Relaxed structures from a DFT study of Zn on Ga's site at the extrinsic stacking fault on (111) in GaAs (F-43m)

They can include metastable forms, forms that only their symmetry keeps from distorting, and reference structures, such as a clean host or a free molecule. Many lattices were held, and may come from another functional. Learned potentials proposed many of the starting structures, and made any amorphous part.

A periodic cell with the fault and a point defect at one site (84 As, 83 Ga and 1 Zn atoms, charge -1), relaxed in r2SCAN:
168
Lattice="12.0318 -6.9465 0 0 13.8931 0 0 0 22.9622" pbc="T T T"
As 10.028 -3.474 2.437
As 0.002 -0.001 2.439
As 4.012 0.001 2.441
As 8.022 -0.001 2.439
As 2.009 3.47 2.441
As 6.015 3.47 2.441
As 10.028 3.472 2.436
As 0.001 6.945 2.437
As 4.012 6.944 2.439
As 8.023 6.945 2.436
As 2.007 10.418 2.436
As 6.017 10.418 2.436
Ga 8.023 -4.632 3.258
Ga 2.008 -1.16 3.262
Ga 6.016 -1.16 3.262
Ga 10.027 -1.159 3.261
Ga 0.001 2.316 3.262
Ga 4.012 2.314 3.283
Ga 8.023 2.316 3.262
Ga 2.005 5.787 3.262
Ga 6.019 5.787 3.262
Ga 10.029 5.788 3.261
Ga 0.002 9.261 3.258
Ga 4.012 9.26 3.261
As 8.022 -4.632 5.71
As 2.007 -1.157 5.711
As 6.016 -1.157 5.711
As 10.028 -1.159 5.713
As 0.003 2.314 5.711
As 4.011 2.315 5.73
As 8.021 2.315 5.71
As 2.007 5.787 5.711
As 6.016 5.787 5.711
As 10.027 5.788 5.713
As 0.001 9.261 5.71
As 4.011 9.262 5.713
Ga 10.029 -5.788 6.538
Ga 4.012 -2.314 6.543
Ga 8.02 -2.316 6.538
Ga 10.027 1.159 6.538
Ga 0.003 4.629 6.543
Ga 8.021 4.63 6.543
Ga 2.006 8.102 6.538
Ga 6.018 8.102 6.538
Ga 0.003 11.577 6.538
Ga 1.999 1.153 6.567
Ga 6.025 1.153 6.566
Ga 4.012 4.639 6.566
As 4.01 -2.301 9.009
As 8.028 -2.321 9.005
As 2.023 1.167 9.011
As 6 1.167 9.01
As 10.035 1.155 9.005
As 0.013 4.623 9.01
As 4.011 4.614 9.009
As 8.008 4.623 9.009
As 12.026 4.626 9.005
As 2.004 8.112 9.005
As 6.018 8.113 9.005
As 10.019 8.101 9.005
Ga 8.021 -4.631 9.818
Ga 10.037 -1.164 9.814
Ga 1.99 -1.13 9.803
Ga 6.03 -1.13 9.803
Ga 0.017 2.288 9.804
Zn 4.013 2.317 9.828
Ga 8.005 2.289 9.803
Ga 2.036 5.787 9.804
Ga 5.985 5.788 9.804
Ga 10.015 5.782 9.813
Ga 0 9.262 9.818
Ga 4.011 9.275 9.813
As 8.021 -4.631 12.274
As 2.012 -1.15 12.268
As 6.009 -1.15 12.268
As 10.027 -1.158 12.273
As 0.01 2.318 12.268
As 4.011 2.316 12.259
As 8.011 2.318 12.268
As 2.008 5.779 12.268
As 6.013 5.779 12.268
As 10.026 5.789 12.272
As 0 9.262 12.275
As 4.011 9.263 12.272
Ga 6.015 -3.464 13.088
Ga 10.035 -3.478 13.088
Ga 0.004 0.002 13.088
Ga 4.01 0.033 13.1
Ga 8.016 0.003 13.088
Ga 2.033 3.457 13.1
Ga 5.987 3.457 13.101
Ga 10.018 3.469 13.088
Ga 0.008 6.941 13.088
Ga 4.01 6.941 13.088
Ga 8.012 6.942 13.088
Ga 2.005 10.429 13.088
As 6.016 -3.473 15.565
As 10.027 -3.474 15.565
As 0.001 0 15.566
As 4.011 -0.004 15.576
As 8.02 0 15.566
As 2.002 3.475 15.576
As 6.019 3.475 15.576
As 10.026 3.473 15.565
As 0.001 6.946 15.566
As 4.011 6.945 15.566
As 8.02 6.946 15.565
As 2.005 10.421 15.565
Ga 8.022 -4.631 16.384
Ga 2.006 -1.158 16.391
Ga 6.016 -1.158 16.391
Ga 10.026 -1.157 16.385
Ga 0.001 2.316 16.391
Ga 4.011 2.316 16.388
Ga 8.021 2.316 16.391
Ga 2.006 5.788 16.391
Ga 6.016 5.789 16.391
Ga 10.028 5.789 16.385
Ga 0 9.262 16.385
Ga 4.011 9.261 16.385
As 8.022 -4.632 18.844
As 6.018 -1.159 18.849
As 10.028 -1.159 18.845
As 0 2.313 18.849
As 4.011 2.314 18.848
As 8.023 2.313 18.849
As 2.006 5.789 18.849
As 6.016 5.789 18.849
As 10.026 5.787 18.845
As 0 9.261 18.844
As 4.011 9.262 18.844
As 2.004 12.734 18.849
Ga 4.011 -2.316 19.666
Ga 8.023 -2.317 19.666
Ga 2.007 1.157 19.668
Ga 6.016 1.157 19.668
Ga 10.028 1.156 19.666
Ga 0.001 4.63 19.667
Ga 4.011 4.629 19.668
Ga 8.022 4.63 19.666
Ga 2.006 8.104 19.666
Ga 6.016 8.104 19.666
Ga 10.026 8.103 19.666
Ga 0 11.576 19.666
As 10.027 -5.791 22.123
As 4.012 -2.316 22.123
As 8.023 -2.317 22.123
As 2.006 1.156 22.125
As 6.017 1.156 22.125
As 10.028 1.156 22.123
As 0.002 4.629 22.124
As 4.012 4.629 22.125
As 8.021 4.629 22.123
As 2.006 8.103 22.123
As 6.017 8.103 22.123
As 0.001 11.576 22.123
Ga 6.017 -3.475 22.945
Ga 10.028 -3.475 22.945
Ga 0.001 -0.002 22.947
Ga 4.012 -0.001 22.949
Ga 8.023 -0.002 22.947
Ga 2.007 3.471 22.95
Ga 6.017 3.471 22.949
Ga 10.028 3.472 22.945
Ga 0.001 6.945 22.945
Ga 4.012 6.945 22.947
Ga 8.023 6.945 22.945
Ga 2.007 10.418 22.945

A periodic cell with the fault and a point defect at one site (84 As, 83 Ga and 1 Zn atoms, charge -1), relaxed in r2SCAN:
168
Lattice="12.0318 -6.9465 0 0 13.8931 0 0 0 22.9622" pbc="T T T"
As 6.018 -3.476 2.438
As 10.027 -3.474 2.439
As 0 -0.001 2.438
As 4.011 -0.002 2.438
As 8.021 -0.001 2.432
As 2.005 3.472 2.438
As 6.014 3.471 2.438
As 10.026 3.472 2.438
As 0 6.948 2.438
As 4.011 6.945 2.432
As 8.021 6.945 2.439
As 2.006 10.419 2.438
Ga 8.023 -4.633 3.262
Ga 2.005 -1.159 3.262
Ga 6.018 -1.159 3.257
Ga 10.026 -1.158 3.257
Ga 0.001 2.314 3.262
Ga 4.01 2.314 3.262
Ga 8.021 2.313 3.257
Ga 2.007 5.789 3.257
Ga 6.015 5.788 3.257
Ga 10.027 5.788 3.263
Ga 0 9.262 3.261
Ga 4.012 9.26 3.257
As 8.024 -4.633 5.715
As 2.005 -1.159 5.715
As 6.018 -1.159 5.71
As 10.025 -1.157 5.71
As 0 2.315 5.715
As 4.009 2.313 5.715
As 8.02 2.313 5.71
As 2.006 5.79 5.71
As 6.014 5.788 5.71
As 10.027 5.788 5.715
As 0 9.264 5.714
As 4.012 9.259 5.71
Ga 4.014 -2.318 6.537
Ga 8.023 -2.317 6.542
Ga 6.015 1.156 6.542
Ga 10.027 1.159 6.542
Ga 0 4.634 6.537
Ga 4.01 4.63 6.542
Ga 8.018 4.628 6.537
Ga 2.006 8.105 6.542
Ga 6.018 8.103 6.542
Ga 10.028 -5.79 6.552
Ga 2.005 1.157 6.552
Ga 0 11.578 6.552
As 10.035 -5.794 9.014
As 4.014 -2.319 8.998
As 8.025 -2.318 9.008
As 1.997 1.152 9.014
As 6.011 1.154 9.007
As 10.025 1.162 9.007
As 0 4.636 8.998
As 4.005 4.628 9.007
As 8.016 4.628 8.998
As 2.005 8.109 9.007
As 6.02 8.101 9.008
As 0 11.587 9.014
Ga 8.03 -4.637 9.833
Ga 6.017 -1.164 9.828
Ga 10.029 -1.154 9.828
Ga 4.001 2.309 9.833
Ga 8.014 2.315 9.828
Ga 2.001 5.793 9.828
Ga 6.013 5.783 9.828
Ga -0.001 9.272 9.833
Ga 4.016 9.262 9.828
Ga 2.017 -1.166 9.856
Ga 0 2.33 9.857
Ga 10.013 5.781 9.856
As 8.033 -4.639 12.284
As 6.023 -1.162 12.279
As 10.026 -1.151 12.279
As 1.988 -1.148 12.284
As 0 2.295 12.284
As 3.997 2.308 12.283
As 8.014 2.31 12.279
As 2.006 5.796 12.279
As 6.008 5.785 12.279
As 10.042 5.798 12.283
As 0 9.276 12.283
As 4.017 9.257 12.279
Ga 6.026 -3.48 13.091
Ga 10.057 -3.476 13.08
Ga 3.993 -0.027 13.08
Ga 8.021 -0.001 13.095
Ga 1.973 3.471 13.08
Ga 6.004 3.466 13.091
Ga 10.011 3.5 13.08
Ga 4.01 6.946 13.095
Ga 8.037 6.919 13.08
Ga -0.001 6.958 13.091
Ga 2.019 10.447 13.08
Zn -0.001 13.891 13.102
As 6.017 -3.475 15.566
As 10.037 -3.48 15.562
As 0 -0.001 15.554
As 4.001 -0.007 15.562
As 8.021 -0.001 15.569
As 1.995 3.467 15.562
As 6.015 3.472 15.566
As 10.026 3.484 15.562
As 0 6.947 15.566
As 4.01 6.946 15.569
As 8.03 6.94 15.562
As 2.005 10.431 15.562
Ga 8.028 -4.635 16.374
Ga 6.008 -1.155 16.381
Ga 10.028 -1.167 16.381
Ga 1.977 -1.142 16.393
Ga 0.001 2.282 16.393
Ga 4.005 2.311 16.373
Ga 8.028 2.32 16.381
Ga 2.004 5.78 16.381
Ga 6.024 5.791 16.381
Ga 10.055 5.805 16.393
Ga 0 9.269 16.373
Ga 4.004 9.267 16.381
As 8.025 -4.634 18.838
As 6.016 -1.16 18.843
As 10.028 -1.158 18.843
As 4.008 2.313 18.838
As 8.02 2.315 18.843
As 2.004 5.789 18.843
As 6.016 5.786 18.843
As 0 9.265 18.838
As 4.012 9.262 18.843
As 2.01 -1.161 18.854
As 0 2.32 18.854
As 10.022 5.785 18.854
Ga 10.029 -5.791 19.665
Ga 4.012 -2.317 19.667
Ga 8.023 -2.318 19.658
Ga 2.004 1.156 19.665
Ga 6.014 1.157 19.658
Ga 10.028 1.159 19.658
Ga 0.001 4.631 19.668
Ga 4.01 4.628 19.658
Ga 8.021 4.63 19.667
Ga 2.004 8.106 19.658
Ga 6.019 8.103 19.658
Ga 0.001 11.579 19.665
As 10.026 -5.79 22.125
As 4.014 -2.319 22.126
As 8.022 -2.318 22.119
As 2.007 1.157 22.124
As 6.015 1.156 22.119
As 10.027 1.158 22.119
As 0 4.633 22.126
As 4.01 4.629 22.119
As 8.019 4.628 22.126
As 2.005 8.104 22.119
As 6.018 8.103 22.119
As 0 11.575 22.124
Ga 6.019 -3.476 22.944
Ga 10.027 -3.474 22.944
Ga 0.001 -0.001 22.944
Ga 4.011 -0.002 22.944
Ga 8.022 -0.001 22.938
Ga 2.006 3.473 22.944
Ga 6.014 3.471 22.944
Ga 10.027 3.472 22.944
Ga 0.001 6.948 22.944
Ga 4.011 6.946 22.937
Ga 8.022 6.945 22.944
Ga 2.006 10.418 22.944

A periodic cell with the fault and a point defect at one site (84 As, 83 Ga and 1 Zn atoms, charge -1), relaxed in r2SCAN:
168
Lattice="12.0318 -6.9465 0 0 13.8931 0 0 0 22.9622" pbc="T T T"
As 6.013 -3.471 2.44
As 10.023 -3.472 2.43
As 0.008 0.004 2.446
As 4.003 0.004 2.447
As 8.018 0.001 2.44
As 2.006 3.463 2.447
As 6.02 3.475 2.43
As 10.031 3.475 2.44
As 0.001 6.942 2.44
As 4.011 6.942 2.44
As 8.026 6.948 2.44
As 2.006 10.415 2.43
Ga 8.02 -4.627 3.258
Ga 12.02 -4.624 3.287
Ga 6.008 -1.153 3.264
Ga 10.022 -1.159 3.258
Ga 4.024 2.322 3.287
Ga 8.024 2.32 3.258
Ga 2.006 5.778 3.264
Ga 6.022 5.787 3.258
Ga 10.037 5.794 3.264
Ga 0.004 9.258 3.258
Ga 4.008 9.258 3.258
Ga 2.006 12.72 3.287
As 6.005 -1.152 5.717
As 10.021 -1.153 5.711
As 2.006 -1.139 5.717
As 0.017 2.305 5.717
As 3.995 2.306 5.717
As 8.029 2.318 5.711
As 2.006 5.775 5.717
As 6.022 5.793 5.711
As 10.038 5.795 5.717
As -0.001 9.254 5.711
As 4.012 9.254 5.711
As 8.015 9.264 5.712
Ga 10.044 -5.763 6.514
Ga 8.013 -2.31 6.524
Ga 12.019 -2.343 6.513
Zn 2.007 1.157 6.533
Ga 6.001 1.183 6.513
Ga 10.027 1.157 6.528
Ga 4.026 4.604 6.513
Ga 8.031 4.636 6.524
Ga 2.006 8.093 6.524
Ga 6.017 8.104 6.528
Ga 0.031 11.579 6.514
Ga 3.981 11.579 6.513
As 10.036 -5.784 8.995
As 4.001 -2.31 8.995
As 8.021 -2.316 8.999
As 2.006 1.158 8.986
As 6.007 1.163 8.995
As 10.027 1.157 9.001
As 0.001 4.62 8.995
As 4.011 4.62 8.995
As 8.022 4.631 8.999
As 2.006 8.103 8.999
As 6.016 8.104 9.001
As 0.01 11.582 8.995
Ga 8.029 -4.635 9.813
Ga 6.011 -1.155 9.806
Ga 10.034 -1.163 9.813
Ga 2.005 -1.126 9.825
Ga 0.028 2.299 9.825
Ga 3.983 2.299 9.825
Ga 8.013 2.311 9.813
Ga 2.006 5.782 9.806
Ga 6.009 5.783 9.813
Ga 10.032 5.791 9.807
Ga 0.001 9.27 9.813
Ga 4.01 9.27 9.813
As 8.022 -4.63 12.273
As 12.027 -4.628 12.282
As 6.014 -1.157 12.269
As 10.026 -1.159 12.272
As 4.016 2.318 12.282
As 8.021 2.317 12.272
As 2.006 5.786 12.269
As 6.017 5.787 12.272
As 10.029 5.79 12.269
As 0.002 9.262 12.272
As 4.01 9.262 12.272
As 2.006 12.729 12.282
Ga 6.015 -3.472 13.093
Ga 10.026 -3.473 13.103
Ga 0.002 0.001 13.099
Ga 4.009 0.001 13.098
Ga 8.02 0 13.093
Ga 2.006 3.47 13.098
Ga 6.017 3.473 13.103
Ga 10.027 3.474 13.093
Ga 0.001 6.945 13.093
Ga 4.01 6.945 13.093
Ga 8.023 6.946 13.093
Ga 2.005 10.418 13.103
As 6.016 -3.474 15.568
As 10.025 -3.472 15.575
As 0 -0.001 15.572
As 4.012 0 15.571
As 8.022 0 15.568
As 2.006 3.473 15.572
As 6.018 3.474 15.575
As 10.027 3.473 15.568
As 0.001 6.946 15.568
As 4.011 6.946 15.568
As 8.022 6.947 15.568
As 2.006 10.417 15.575
Ga 8.021 -4.631 16.393
Ga 2.006 -1.158 16.394
Ga 6.017 -1.158 16.391
Ga 10.027 -1.156 16.393
Ga 0.001 2.315 16.394
Ga 4.012 2.315 16.394
Ga 8.024 2.315 16.393
Ga 2.006 5.789 16.391
Ga 6.017 5.79 16.393
Ga 10.028 5.789 16.392
Ga 0 9.261 16.393
Ga 4.013 9.261 16.393
As 8.021 -4.632 18.849
As 2.006 -1.158 18.85
As 6.016 -1.158 18.847
As 10.027 -1.157 18.849
As 0.001 2.315 18.85
As 4.011 2.315 18.85
As 8.022 2.315 18.849
As 2.006 5.788 18.847
As 6.016 5.789 18.849
As 10.027 5.789 18.847
As 0 9.261 18.849
As 4.012 9.261 18.849
Ga 10.027 -5.789 19.671
Ga 4.011 -2.315 19.671
Ga 8.02 -2.315 19.668
Ga 2.006 1.158 19.674
Ga 6.016 1.157 19.671
Ga 10.027 1.158 19.673
Ga 0.001 4.631 19.671
Ga 4.011 4.631 19.671
Ga 8.023 4.632 19.669
Ga 2.006 8.102 19.669
Ga 6.016 8.104 19.673
Ga 0 11.578 19.671
As 10.029 -5.789 22.125
As 4.009 -2.314 22.125
As 8.018 -2.314 22.122
As 2.006 1.157 22.128
As 6.014 1.157 22.125
As 10.027 1.157 22.127
As 0.001 4.629 22.125
As 4.01 4.629 22.125
As 8.025 4.632 22.122
As 2.006 8.1 22.122
As 6.016 8.104 22.127
As 0.001 11.579 22.125
Ga 6.014 -3.472 22.949
Ga 10.023 -3.471 22.945
Ga 8.019 0.001 22.949
Ga 6.021 3.475 22.945
Ga 10.029 3.474 22.949
Ga 0.001 6.943 22.949
Ga 4.011 6.943 22.949
Ga 8.024 6.948 22.949
Ga 2.006 10.415 22.945
Ga 0.002 0 22.959
Ga 4.01 0 22.959
Ga 2.006 3.472 22.959

A periodic cell with the fault and a point defect at one site (84 As, 83 Ga and 1 Zn atoms, charge -1), relaxed in r2SCAN:
168
Lattice="12.0318 -6.9465 0 0 13.8931 0 0 0 22.9622" pbc="T T T"
As 6.017 -3.473 2.432
As 10.028 -3.474 2.431
As 4.012 -0.001 2.436
As 8.024 -0.002 2.438
As 2.006 3.473 2.436
As 6.018 3.473 2.436
As 10.027 3.473 2.431
As 0.002 6.946 2.431
As 4.012 6.948 2.438
As 8.022 6.946 2.431
As 2.007 10.42 2.431
As -0.001 13.892 2.438
Ga 8.023 -4.631 3.251
Ga 2.007 -1.158 3.255
Ga 6.018 -1.158 3.255
Ga 10.03 -1.159 3.254
Ga 0.001 2.315 3.255
Ga 4.012 2.315 3.256
Ga 8.023 2.315 3.255
Ga 2.007 5.788 3.255
Ga 6.018 5.789 3.255
Ga 10.026 5.788 3.254
Ga 0.001 9.262 3.251
Ga 4.012 9.264 3.255
As 8.022 -4.632 5.707
As 2.007 -1.158 5.711
As 6.017 -1.158 5.712
As 10.029 -1.159 5.71
As 0.002 2.315 5.711
As 4.012 2.315 5.712
As 8.022 2.315 5.712
As 2.007 5.788 5.712
As 6.017 5.788 5.712
As 10.027 5.787 5.71
As 0.001 9.261 5.707
As 4.012 9.263 5.71
Ga 10.027 -5.79 6.536
Ga 4.012 -2.316 6.541
Ga 8.023 -2.316 6.536
Ga 2.007 1.157 6.542
Ga 6.017 1.157 6.542
Ga 10.029 1.157 6.536
Ga 0.002 4.63 6.54
Ga 4.012 4.63 6.542
Ga 8.023 4.63 6.54
Ga 2.007 8.105 6.537
Ga 6.018 8.105 6.537
Ga 0.001 11.577 6.537
As 4.012 -2.315 9.008
As 8.024 -2.317 9.003
As 2.009 1.158 9.009
As 6.014 1.158 9.009
As 10.028 1.156 9.003
As 0.003 4.629 9.007
As 4.012 4.627 9.009
As 8.021 4.629 9.007
As 2.007 8.104 9.004
As 6.017 8.104 9.004
As 10.027 8.102 9.003
As 0 11.576 9.004
Ga 8.022 -4.632 9.829
Ga 2.004 -1.158 9.832
Ga 6.019 -1.159 9.832
Ga 10.028 -1.159 9.831
Ga 0 2.312 9.832
Ga 8.023 2.312 9.832
Ga 2.008 5.789 9.832
Ga 6.015 5.789 9.832
Ga 10.026 5.787 9.831
Ga 0.001 9.261 9.829
Ga 4.011 9.262 9.831
Ga 4.012 2.314 9.854
As 8.022 -4.632 12.278
As 2.008 -1.158 12.278
As 6.016 -1.158 12.278
As 10.027 -1.158 12.28
As 0.003 2.315 12.278
As 4.012 2.315 12.298
As 8.022 2.315 12.278
As 2.007 5.786 12.278
As 6.017 5.787 12.278
As 10.029 5.788 12.28
As 0.001 9.261 12.278
As 4.012 9.26 12.281
Ga 6.017 -3.473 13.106
Ga 10.028 -3.476 13.106
Ga 0.003 0 13.11
Ga 4.012 -0.009 13.134
Ga 8.02 0 13.11
Ga 1.999 3.477 13.134
Ga 6.025 3.477 13.133
Ga 10.026 3.471 13.106
Ga 0.003 6.945 13.106
Ga 4.011 6.943 13.11
Ga 8.021 6.945 13.106
Ga 2.006 10.42 13.106
As 10.02 -3.471 15.573
As 0.015 0.007 15.576
As 4.013 0.019 15.578
As 8.011 0.006 15.577
As 12.028 0.005 15.574
As 2.024 3.463 15.578
As 6.004 3.464 15.578
As 10.036 3.476 15.573
As 4.012 6.931 15.577
As 8.029 6.952 15.573
As 2.006 10.411 15.573
As 6.018 10.412 15.573
Ga 8.023 -4.631 16.387
Ga 2.039 -1.157 16.371
Ga 5.987 -1.157 16.371
Ga 10.018 -1.152 16.381
Ga 0.018 2.341 16.371
Zn 4.015 2.316 16.397
Ga 8.008 2.341 16.371
Ga 1.993 5.761 16.371
Ga 6.033 5.762 16.371
Ga 10.039 5.795 16.381
Ga 4.012 9.249 16.381
Ga 0.002 9.262 16.387
As 8.023 -4.632 18.845
As 10.027 -1.158 18.842
As 2.009 -1.149 18.838
As 6.015 -1.149 18.838
As 0.012 2.312 18.837
As 4.013 2.315 18.831
As 8.014 2.312 18.838
As 2.014 5.781 18.838
As 6.011 5.781 18.838
As 10.029 5.789 18.842
As 0.002 9.261 18.845
As 4.012 9.26 18.842
Ga 10.037 -5.785 19.653
Ga 4.013 -2.311 19.651
Ga 8.015 -2.311 19.653
Ga 2.035 1.173 19.664
Ga 5.991 1.173 19.665
Ga 10.02 1.161 19.653
Ga 0.006 4.628 19.651
Ga 4.013 4.599 19.665
Ga 8.019 4.628 19.651
Ga 2.008 8.094 19.653
Ga 6.017 8.094 19.653
Ga 0.01 11.582 19.653
As 10.029 -5.79 22.116
As 4.012 -2.315 22.115
As 8.023 -2.315 22.116
As 2.002 1.154 22.126
As 6.023 1.154 22.126
As 10.027 1.157 22.116
As 0.003 4.63 22.115
As 4.012 4.636 22.126
As 8.021 4.63 22.115
As 2.008 8.104 22.116
As 6.016 8.103 22.116
As 0.001 11.579 22.116
Ga 6.017 -3.473 22.933
Ga 10.029 -3.474 22.933
Ga 0.001 -0.001 22.942
Ga 4.012 0.002 22.938
Ga 8.024 -0.001 22.942
Ga 2.009 3.472 22.938
Ga 6.016 3.472 22.938
Ga 10.027 3.473 22.933
Ga 0.002 6.945 22.933
Ga 4.012 6.947 22.942
Ga 8.022 6.945 22.933
Ga 2.007 10.42 22.933

A periodic cell with the fault and a point defect at one site (84 As, 83 Ga and 1 Zn atoms, charge -1), relaxed in r2SCAN:
168
Lattice="12.0318 -6.9465 0 0 13.8931 0 0 0 22.9622" pbc="T T T"
As 6.017 -3.473 2.43
As 10.03 -3.475 2.428
As 4.017 -0.004 2.439
As 8.022 -0.001 2.43
As 2.007 3.478 2.439
As 6.016 3.472 2.428
As 10.028 3.474 2.43
As 0.002 6.946 2.43
As 4.011 6.946 2.43
As 8.023 6.945 2.43
As 12.028 6.943 2.439
As 2.006 10.421 2.429
Ga 8.024 -4.631 3.246
Ga 10.028 -1.159 3.246
Ga 8.022 2.315 3.246
Ga 6.017 5.787 3.246
Ga 0.002 9.262 3.246
Ga 4.011 9.262 3.246
Ga 2.007 -1.156 3.251
Ga 6.018 -1.159 3.255
Ga 0.004 2.313 3.251
Ga 4.01 2.314 3.251
Ga 2.007 5.789 3.255
Ga 10.027 5.788 3.255
As 8.023 -4.631 5.706
As 2.006 -1.159 5.711
As 6.018 -1.159 5.713
As 10.028 -1.159 5.706
As 0.001 2.315 5.711
As 4.012 2.315 5.711
As 8.021 2.315 5.706
As 2.006 5.79 5.713
As 6.017 5.787 5.706
As 10.026 5.787 5.713
As 0.002 9.262 5.706
As 4.011 9.262 5.707
Ga 10.027 -5.789 6.536
Ga 4.012 -2.316 6.536
Ga 8.023 -2.316 6.536
Ga 2.007 1.157 6.537
Ga 6.018 1.157 6.536
Ga 10.028 1.157 6.53
Ga 0.001 4.63 6.536
Ga 4.012 4.631 6.536
Ga 8.022 4.63 6.536
Ga 2.007 8.105 6.536
Ga 6.017 8.104 6.53
Ga 0.001 11.577 6.536
As 10.028 -5.789 9.006
As 4.011 -2.316 9.006
As 8.022 -2.316 9.006
As 2.006 1.157 9.007
As 6.017 1.157 9.006
As 10.027 1.157 9
As 0.001 4.63 9.006
As 4.012 4.63 9.007
As 8.022 4.63 9.006
As 2.006 8.103 9.006
As 6.017 8.103 9
As 0.001 11.577 9.006
Ga 2.006 -1.158 9.833
Ga 6.016 -1.159 9.83
Ga 10.027 -1.158 9.828
Ga 0.001 2.314 9.833
Ga 4.011 2.314 9.833
Ga 8.023 2.314 9.828
Ga 2.006 5.787 9.83
Ga 6.017 5.789 9.828
Ga 10.027 5.788 9.83
Ga -0.001 9.26 9.828
Ga 4.012 9.26 9.828
Ga 8.021 9.26 9.828
As 2.007 -1.158 12.284
As 6.015 -1.157 12.281
As 10.027 -1.157 12.278
As 0.001 2.315 12.284
As 4.012 2.315 12.284
As 8.025 2.314 12.278
As 2.006 5.786 12.281
As 6.018 5.79 12.278
As 10.029 5.789 12.281
As 0 9.259 12.278
As 4.013 9.26 12.278
As 8.02 9.261 12.278
Ga 6.016 -3.473 13.109
Ga 10.024 -3.472 13.105
Ga 0.002 -0.001 13.119
Ga 4.011 0 13.12
Ga 8.021 -0.001 13.109
Ga 2.006 3.472 13.12
Ga 6.02 3.474 13.105
Ga 10.028 3.473 13.109
Ga 0.001 6.944 13.109
Ga 4.011 6.944 13.109
Ga 8.023 6.946 13.109
Ga 2.006 10.415 13.105
As 6.013 -3.472 15.575
As 10.023 -3.471 15.566
As 0.009 0.004 15.583
As 4.004 0.004 15.583
As 8.018 0.002 15.575
As 2.007 3.463 15.583
As 6.022 3.475 15.566
As 10.032 3.475 15.575
As 0.001 6.941 15.575
As 4.012 6.941 15.575
As 8.027 6.949 15.575
As 2.007 10.414 15.566
Ga 8.021 -4.626 16.396
Ga 12.02 -4.624 16.425
Ga 6.009 -1.153 16.401
Ga 10.022 -1.159 16.396
Ga 4.026 2.323 16.425
Ga 8.025 2.32 16.396
Ga 2.007 5.778 16.401
Ga 6.023 5.788 16.396
Ga 10.037 5.793 16.401
Ga 0.005 9.257 16.396
Ga 4.009 9.257 16.397
Ga 2.007 12.72 16.424
As 8.015 -4.628 18.85
As 10.021 -1.154 18.85
As 8.03 2.318 18.85
As 6.024 5.793 18.85
As 0.001 9.254 18.85
As 4.012 9.254 18.85
As 6.005 -1.151 18.854
As 2.006 -1.139 18.855
As 0.019 2.305 18.855
As 3.995 2.305 18.855
As 2.007 5.773 18.854
As 10.04 5.795 18.854
Ga 10.044 -5.764 19.645
Ga 12.019 -2.343 19.646
Ga 6.001 1.183 19.645
Ga 4.026 4.603 19.645
Ga 0.031 11.578 19.645
Ga 3.982 11.578 19.646
Ga 8.012 -2.31 19.656
Zn 2.007 1.156 19.664
Ga 10.028 1.157 19.659
Ga 8.033 4.637 19.656
Ga 2.007 8.091 19.656
Ga 6.017 8.104 19.66
As 10.037 -5.792 22.113
As 4.01 -2.307 22.113
As 8.021 -2.316 22.118
As 2.006 1.157 22.102
As 6.007 1.154 22.113
As 10.027 1.157 22.12
As 0.008 4.623 22.113
As 4.005 4.623 22.113
As 8.024 4.631 22.118
As 2.006 8.102 22.118
As 6.017 8.103 22.12
As 0.003 11.586 22.113
Ga 6.009 -3.469 22.929
Ga 10.032 -3.477 22.927
Ga 0.03 0.016 22.939
Ga 3.984 0.016 22.939
Ga 8.014 0.004 22.929
Ga 2.007 3.44 22.939
Ga 6.013 3.47 22.927
Ga 10.036 3.478 22.929
Ga 0.002 6.937 22.929
Ga 4.011 6.937 22.929
Ga 8.031 6.95 22.929
Ga 2.007 10.425 22.927
